Relaxed crystal structures

Hg12Be3OSe15 (P1), no spin, relaxed in r2SCAN+rVV10:
{"group": "P1", "cell": {"a": 9.354, "b": 9.441, "c": 11.148, "alpha": 64.4, "beta": 65.95, "gamma": 90.85}, "sites": [["Hg", "1a", 0.935, 0.121, 0.332], ["Hg", "1a", 0.2293, 0.4309, 0.6742], ["Hg", "1a", 0.5555, 0.7946, 1.0128], ["Hg", "1a", 0.6996, 0.5541, 0.3488], ["Hg", "1a", 0.0527, 0.8426, 0.6535], ["Hg", "1a", 0.3804, 0.2191, 0.9917], ["Hg", "1a", 0.4625, 0.0529, 0.6433], ["Hg", "1a", 0.7441, 0.431, 0.0148], ["Hg", "1a", 0.0749, 0.7305, 0.3379], ["Hg", "1a", 0.8611, 0.2397, 0.6895], ["Hg", "1a", 0.1769, 0.5502, 0.0333], ["Hg", "1a", 0.526, 0.9426, 0.3211], ["Be", "1a", 0.9712, 0.0244, -0.0087], ["Be", "1a", 0.3051, 0.3252, 0.3457], ["Be", "1a", 0.6406, 0.6629, 0.67], ["Se", "1a", 0.8723, 0.4079, 0.1922], ["Se", "1a", 0.2392, 0.7356, 0.483], ["Se", "1a", 0.5537, 0.0865, 0.8311], ["Se", "1a", 0.1691, 0.8591, 0.8295], ["Se", "1a", 0.4556, 0.2254, 0.1972], ["Se", "1a", 0.79, 0.5402, 0.5464], ["Se", "1a", 0.9352, 0.2762, 0.8794], ["Se", "1a", 0.2854, 0.5745, 0.208], ["Se", "1a", 0.6483, 0.9113, 0.5078], ["Se", "1a", 0.7254, 0.8439, 0.1412], ["Se", "1a", 0.0589, 0.1617, 0.4931], ["Se", "1a", 0.3835, 0.5166, 0.8061], ["Se", "1a", 0.087, 0.0175, 0.1392], ["Se", "1a", 0.4175, 0.3373, 0.4853], ["Se", "1a", 0.7398, 0.6995, 0.8094], ["O", "1a", 0.0789, 0.0156, 0.8523]]}

Hg12Be3Se15S (P1), no spin, relaxed in r2SCAN+rVV10:
{"group": "P1", "cell": {"a": 9.466, "b": 9.398, "c": 11.371, "alpha": 64.38, "beta": 63.52, "gamma": 88.56}, "sites": [["Hg", "1a", 0.935, 0.121, 0.332], ["Hg", "1a", 0.2559, 0.4639, 0.6517], ["Hg", "1a", 0.6126, 0.8318, 0.9441], ["Hg", "1a", 0.7355, 0.5797, 0.2641], ["Hg", "1a", 0.067, 0.9015, 0.6205], ["Hg", "1a", 0.46, 0.2715, 0.9562], ["Hg", "1a", 0.4237, 0.093, 0.6333], ["Hg", "1a", 0.8264, 0.4366, -0.053], ["Hg", "1a", 0.1175, 0.7059, 0.3245], ["Hg", "1a", 0.8396, 0.3051, 0.6015], ["Hg", "1a", 0.2087, 0.6173, -0.0287], ["Hg", "1a", 0.543, 0.9614, 0.2996], ["Be", "1a", 0.9876, 1.0433, 0.932], ["Be", "1a", 0.3386, 0.3668, 0.2966], ["Be", "1a", 0.6624, 0.7014, 0.6257], ["Se", "1a", 0.9223, 0.4243, 0.1352], ["Se", "1a", 0.2548, 0.7668, 0.465], ["Se", "1a", 0.5573, 0.1142, 0.7952], ["Se", "1a", 0.1389, 0.9033, 0.8207], ["Se", "1a", 0.516, 0.2656, 0.1602], ["Se", "1a", 0.8076, 0.6035, 0.467], ["Se", "1a", 0.9602, 0.2903, 0.7831], ["Se", "1a", 0.3299, 0.612, 0.1444], ["Se", "1a", 0.6432, 0.9504, 0.4902], ["Se", "1a", 0.7415, 0.8817, 0.0935], ["Se", "1a", 0.0873, 0.212, 0.4451], ["Se", "1a", 0.4185, 0.5389, 0.7695], ["Se", "1a", 0.1707, 1.0339, 0.1574], ["Se", "1a", 0.4405, 0.3846, 0.4362], ["Se", "1a", 0.7742, 0.7085, 0.7639], ["S", "1a", 0.1048, 0.1672, -0.0217]]}
